Relaxed structures: NaSbO3/KNbO3 on SrTiO3(001)

Each layer is strained to the substrate's lattice, and an alloy is one ordered cell. In a superlattice, the layers' middles were held while the interfaces relaxed.

A superlattice of the two layers (K11Na13Nb11O72Sb13), relaxed in r2SCAN:
120
Lattice="5.524 0 0 0 5.524 0 0 0 46.9877" pbc="T T T"
Nb 5.495 0.006 0.023
Sb 2.769 2.769 0.033
O 4.084 1.318 0.178
O 4.221 4.07 0.169
O 2.66 2.764 2.028
O 0.09 5.52 2.038
K 2.767 5.509 2.045
K 0.002 2.747 2.051
O 4.122 1.376 4.013
Nb 2.796 2.742 4.042
O 4.111 4.161 4.016
Nb 0.046 5.503 4.038
O 1.352 1.396 4.081
O 1.357 4.133 4.085
O 2.776 2.76 6.044
O 5.505 0 6.061
K 0.005 2.757 6.058
K 2.769 5.519 6.055
Nb 0 0 8.065
O 1.378 1.384 8.064
O 4.14 1.378 8.066
Nb 2.762 2.762 8.065
O 1.384 4.146 8.064
O 4.146 4.14 8.066
O 0.001 0 10.081
K 2.762 0 10.081
K 0 2.762 10.081
O 2.761 2.762 10.081
Nb 0 0 12.097
O 1.378 1.384 12.098
O 4.14 1.378 12.096
Nb 2.762 2.762 12.097
O 1.384 4.146 12.098
O 4.146 4.14 12.096
K 2.762 0 14.113
O 5.523 0 14.113
K 0 2.762 14.113
O 2.763 2.762 14.113
O 1.358 1.415 16.11
O 4.145 1.405 16.143
Nb 2.773 2.727 16.126
O 1.384 4.166 16.106
O 4.121 4.177 16.139
Nb 0.018 5.489 16.123
K 2.764 0.008 18.134
K 0.002 2.769 18.128
O 2.709 2.77 18.137
O 0.048 5.523 18.138
O 4.131 1.354 20.047
Nb 5.505 0.065 20.142
Nb 2.766 2.827 20.146
O 4.185 4.1 20.065
O 1.408 1.345 20.22
O 1.409 4.152 20.231
O 5.275 0.01 22.135
Na 2.769 0.136 22.111
O 2.938 2.692 22.125
K 0.014 2.82 22.078
O 1.644 4.381 23.787
O 1.213 1.564 23.907
Sb 2.767 2.762 24.092
Sb 0.032 5.515 24.089
O 3.959 1.181 24.345
O 4.377 3.931 24.352
O 0.462 0.068 26.009
Na 5.51 2.583 25.996
O 2.322 2.906 26.005
Na 2.8 5.365 25.965
O 3.931 1.171 27.555
O 4.372 3.926 27.579
Sb 2.773 2.764 27.912
Sb 0.001 5.519 27.913
O 1.169 1.586 28.233
O 1.6 4.344 28.264
Na 2.718 0.189 29.815
O 3.257 2.634 29.817
Na 0.048 2.946 29.807
O 5.031 5.412 29.817
O 1.167 1.585 31.375
O 1.595 4.347 31.375
Sb 0 0 31.72
Sb 2.762 2.762 31.72
O 3.929 1.177 32.065
O 4.357 3.939 32.065
O 0.491 0.118 33.628
Na 5.479 2.575 33.628
O 2.271 2.88 33.628
Na 2.807 5.337 33.628
O 3.929 1.177 35.192
O 4.357 3.939 35.192
Sb 0 0 35.537
Sb 2.762 2.762 35.537
O 1.167 1.585 35.882
O 1.595 4.347 35.882
Na 2.717 0.187 37.445
O 3.253 2.644 37.445
Na 0.045 2.949 37.445
O 5.033 5.406 37.445
O 1.169 1.587 39.006
O 1.595 4.349 39.004
Sb 0.001 0.003 39.348
Sb 2.763 2.765 39.351
O 3.931 1.181 39.7
O 4.357 3.943 39.699
O 0.492 0.121 41.252
Na 5.481 2.581 41.265
O 2.276 2.888 41.256
Na 2.808 5.34 41.263
O 3.919 1.17 42.845
O 4.367 3.931 42.852
Sb 0.008 0.002 43.153
Sb 2.755 2.763 43.166
O 1.153 1.61 43.491
O 1.611 4.368 43.5
Na 2.754 0.129 45.109
O 3.172 2.68 45.081
Na 0.012 2.884 45.112
O 5.181 5.477 45.071
O 1.325 1.446 46.849
O 1.463 4.213 46.838
